Relaxed structures: P21/m Ta2Se3(10-1) on Fm-3m BaO(100)

4 cells of Ta2Se3(10-1) on 9 of BaO(100), with [1-21] along [011]; the film is strained by +4.2% and −3.0% in the plane and −0.3% along its normal. The learned potential PET-MAD placed the film on the substrate, for up to three pairs of terminations. DFT then relaxed up to 6 Å on each side of the interface, with the rest of the substrate held and the rest of the film rigid, and the same atoms of each slab alone.

The interface (63 Ba, 63 O, 48 Se and 32 Ta atoms), relaxed in r2SCAN+rVV10:
206
Lattice="-11.702 0 0 -3.9007 -11.702 0 0 0 43.2" pbc="T T F"
Ba -11.703 -7.803 6.987
Ba -7.802 -7.803 6.987
Ba -3.901 -7.803 6.987
Ba -11.703 -3.902 6.987
Ba -7.802 -3.902 6.987
Ba -3.901 -3.902 6.987
Ba -7.802 -0.001 6.987
Ba -3.901 -0.001 6.987
Ba -0.001 -0.001 6.987
O -13.657 -9.76 7.125
O -9.757 -9.76 7.125
O -5.856 -9.76 7.125
O -9.757 -5.859 7.125
O -5.856 -5.859 7.125
O -1.955 -5.859 7.125
O -9.757 -1.959 7.125
O -5.856 -1.959 7.125
O -1.955 -1.959 7.125
O -11.709 -11.698 9.658
O -7.809 -11.698 9.658
O -3.908 -11.698 9.658
Ba -13.649 -9.748 9.716
Ba -9.749 -9.748 9.716
Ba -5.848 -9.748 9.716
O -11.709 -7.797 9.658
O -7.809 -7.797 9.658
O -3.908 -7.797 9.658
Ba -13.649 -5.847 9.716
Ba -9.749 -5.847 9.716
Ba -5.848 -5.847 9.716
O -11.709 -3.897 9.658
O -7.809 -3.897 9.658
O -3.908 -3.897 9.658
Ba -9.749 -1.947 9.716
Ba -5.848 -1.947 9.716
Ba -1.947 -1.947 9.716
O -13.652 -9.752 12.497
O -9.752 -9.752 12.497
O -5.851 -9.752 12.497
Ba -11.702 -7.801 12.497
Ba -7.801 -7.801 12.497
Ba -3.901 -7.801 12.497
O -9.752 -5.851 12.497
O -5.851 -5.851 12.497
O -1.95 -5.851 12.497
Ba -11.702 -3.901 12.497
Ba -7.801 -3.901 12.497
Ba -3.901 -3.901 12.497
O -9.752 -1.95 12.497
O -5.851 -1.95 12.497
O -1.95 -1.95 12.497
Ba -7.801 0 12.497
Ba -3.901 0 12.497
Ba 0 0 12.497
Ba -13.652 -9.752 15.255
Ba -9.752 -9.752 15.255
Ba -5.851 -9.752 15.255
O -11.702 -7.801 15.255
O -7.801 -7.801 15.255
O -3.901 -7.801 15.255
Ba -9.752 -5.851 15.255
Ba -5.851 -5.851 15.255
Ba -1.95 -5.851 15.255
O -11.702 -3.901 15.255
O -7.801 -3.901 15.255
O -3.901 -3.901 15.255
Ba -9.752 -1.95 15.255
Ba -5.851 -1.95 15.255
Ba -1.95 -1.95 15.255
O -7.801 0 15.255
O -3.901 0 15.255
O 0 0 15.255
O -13.652 -9.752 18.013
O -9.752 -9.752 18.013
O -5.851 -9.752 18.013
Ba -11.702 -7.801 18.013
Ba -7.801 -7.801 18.013
Ba -3.901 -7.801 18.013
O -9.752 -5.851 18.013
O -5.851 -5.851 18.013
O -1.95 -5.851 18.013
Ba -11.702 -3.901 18.013
Ba -7.801 -3.901 18.013
Ba -3.901 -3.901 18.013
O -9.752 -1.95 18.013
O -5.851 -1.95 18.013
O -1.95 -1.95 18.013
Ba -7.801 0 18.013
Ba -3.901 0 18.013
Ba 0 0 18.013
O -7.796 -11.685 20.84
Ba -9.768 -9.754 20.786
Ba -13.648 -9.744 20.819
Ba -5.843 -9.75 20.823
O -11.7 -7.8 20.838
O -7.788 -7.811 20.821
Ba -13.648 -5.867 20.781
Ba -5.837 -5.851 20.8
Ba -9.753 -5.849 20.787
O -11.696 -3.893 20.823
O -7.8 -3.894 20.839
O -3.907 -3.901 20.813
Ba -1.959 -1.951 20.786
Ba -9.748 -1.942 20.819
Ba -5.862 -1.935 20.785
O -7.819 -0.001 20.848
O -3.905 -11.697 20.9
O -3.909 -7.806 20.86
O -9.783 -9.761 23.327
O -9.733 -5.855 23.333
O -13.641 -5.842 23.306
O -5.849 -1.963 23.327
O -1.96 -1.928 23.328
O -13.653 -9.75 23.375
O -5.821 -9.704 23.442
O -5.865 -5.857 23.381
O -9.755 -1.98 23.414
Ba -7.793 -7.801 23.514
Ba -11.714 -3.913 23.539
Ba -7.781 -3.885 23.548
Ba -3.897 -3.893 23.534
Ba -11.716 -11.675 23.622
Ba -11.679 -7.811 23.604
Ba -3.872 -7.796 23.623
Ba -3.943 -0.008 23.564
Ba -0.024 -0.013 23.574
Se -13.657 -6.268 26.56
Se -5.842 -0.426 26.585
Se -6.268 -11.675 26.697
Se -10.176 -5.788 26.655
Se -8.284 -8.736 26.813
Se -12.189 -2.87 26.827
Se -11.746 -9.282 26.887
Se -3.954 -3.413 26.927
Se -3.337 -9.571 27.08
Se -5.323 -6.684 27.062
Se -7.242 -3.688 27.11
Se -9.218 -0.833 27.084
Ta -5.802 -9.163 27.596
Ta -7.76 -6.182 27.613
Ta -9.713 -3.291 27.621
Ta -11.658 -0.348 27.636
Ta -8.25 -11.121 28.378
Ta -10.312 -7.826 28.367
Ta -12.148 -5.288 28.36
Ta -2.514 -1.989 28.417
Ta -13.309 -7.921 28.493
Ta -3.409 -5.517 28.547
Ta -5.504 -2.056 28.521
Ta -11.199 -11.352 28.553
Ta -4.007 -10.03 29.616
Ta -5.953 -7.121 29.606
Ta -7.912 -4.182 29.625
Ta -9.855 -1.266 29.631
Se -9.791 -9.85 30.005
Se -6.502 -9.619 29.989
Se -8.445 -6.669 30.003
Se -1.987 -4.028 30.005
Se -10.408 -3.775 30.003
Se -0.644 -0.813 30.026
Se -11.745 -6.941 30.232
Se -13.158 -10.4 30.294
Se -5.359 -4.554 30.296
Se -3.943 -1.064 30.26
Se -3.417 -7.479 30.371
Se -7.321 -1.623 30.385
Se -4.085 -10.152 32.656
Se -6.035 -7.226 32.656
Se -7.986 -4.301 32.656
Se -9.936 -1.375 32.656
Se -7.456 -10.624 32.79
Se -9.406 -7.698 32.79
Se -11.357 -4.773 32.79
Se -1.605 -1.847 32.79
Se -10.709 -10.88 32.953
Se -12.659 -7.955 32.953
Se -2.908 -5.029 32.953
Se -4.858 -2.103 32.953
Ta -13.232 -10.472 33.3
Ta -3.48 -7.547 33.3
Ta -5.431 -4.621 33.3
Ta -7.381 -1.696 33.3
Ta -5.968 -9.418 34.443
Ta -7.918 -6.492 34.443
Ta -9.869 -3.567 34.443
Ta -11.819 -0.641 34.443
Ta -8.894 -9.478 34.542
Ta -10.845 -6.552 34.542
Ta -12.795 -3.627 34.542
Ta -3.043 -0.701 34.542
Ta -11.415 -11.322 35.311
Ta -13.365 -8.397 35.311
Ta -3.614 -5.471 35.311
Ta -5.564 -2.546 35.311
Se -13.867 -10.871 35.853
Se -4.115 -7.946 35.853
Se -6.065 -5.02 35.853
Se -8.016 -2.095 35.853
Se -10.915 -8.803 36.143
Se -12.866 -5.878 36.143
Se -3.114 -2.952 36.143
Se -5.065 -0.027 36.143
Se -5.474 -11.198 36.235
Se -7.425 -8.272 36.235
Se -9.375 -5.347 36.235
Se -11.325 -2.421 36.235

The strained slab of P21/m Ta2Se3(10-1) alone (48 Se and 32 Ta atoms), relaxed in r2SCAN+rVV10:
80
Lattice="-11.702 0 0 -3.9007 -11.702 0 0 0 23.04" pbc="T T F"
Se -11.667 -9.194 6.663
Se -3.866 -3.343 6.663
Se -8.205 -8.722 6.765
Se -12.106 -2.871 6.765
Se -6.29 -11.651 6.872
Se -10.191 -5.8 6.872
Se -13.672 -6.34 6.979
Se -5.87 -0.489 6.979
Se -3.33 -9.614 7.183
Se -5.263 -6.628 7.208
Se -7.231 -3.763 7.183
Se -9.164 -0.777 7.208
Ta -5.78 -9.121 7.707
Ta -7.73 -6.23 7.714
Ta -9.681 -3.27 7.707
Ta -11.63 -0.379 7.714
Ta -10.183 -8.174 8.446
Ta -2.382 -2.323 8.446
Ta -8.323 -10.779 8.462
Ta -12.224 -4.928 8.462
Ta -11.321 -10.841 8.582
Ta -13.126 -8.414 8.628
Ta -3.519 -4.99 8.582
Ta -5.325 -2.563 8.628
Ta -3.977 -10.038 9.712
Ta -5.938 -7.101 9.719
Ta -7.878 -4.187 9.712
Ta -9.839 -1.25 9.719
Se -6.468 -9.588 10.095
Se -11.714 -6.928 10.093
Se -8.434 -6.686 10.099
Se -10.369 -3.737 10.095
Se -3.913 -1.076 10.093
Se -0.633 -0.835 10.099
Se -9.756 -9.837 10.309
Se -1.954 -3.986 10.309
Se -3.386 -7.473 10.388
Se -7.287 -1.622 10.388
Se -13.14 -10.395 10.461
Se -5.339 -4.544 10.462
Se -4.06 -10.143 12.742
Se -6.01 -7.218 12.742
Se -7.96 -4.292 12.742
Se -9.911 -1.367 12.742
Se -7.43 -10.615 12.876
Se -9.381 -7.689 12.876
Se -11.331 -4.764 12.876
Se -1.579 -1.838 12.876
Se -10.684 -10.871 13.039
Se -12.634 -7.946 13.039
Se -2.882 -5.02 13.039
Se -4.832 -2.095 13.039
Ta -13.206 -10.463 13.385
Ta -3.455 -7.538 13.385
Ta -5.405 -4.612 13.385
Ta -7.355 -1.687 13.385
Ta -5.943 -9.409 14.529
Ta -7.893 -6.483 14.529
Ta -9.843 -3.558 14.529
Ta -11.794 -0.632 14.529
Ta -8.869 -9.469 14.628
Ta -10.819 -6.544 14.628
Ta -12.77 -3.618 14.628
Ta -3.018 -0.693 14.628
Ta -11.389 -11.314 15.397
Ta -13.34 -8.388 15.397
Ta -3.588 -5.463 15.397
Ta -5.538 -2.537 15.397
Se -13.841 -10.863 15.938
Se -4.09 -7.937 15.938
Se -6.04 -5.012 15.938
Se -7.99 -2.086 15.938
Se -10.89 -8.794 16.229
Se -12.84 -5.869 16.229
Se -3.089 -2.943 16.229
Se -5.039 -0.018 16.229
Se -5.449 -11.189 16.32
Se -7.399 -8.264 16.32
Se -9.35 -5.338 16.32
Se -11.3 -2.413 16.32
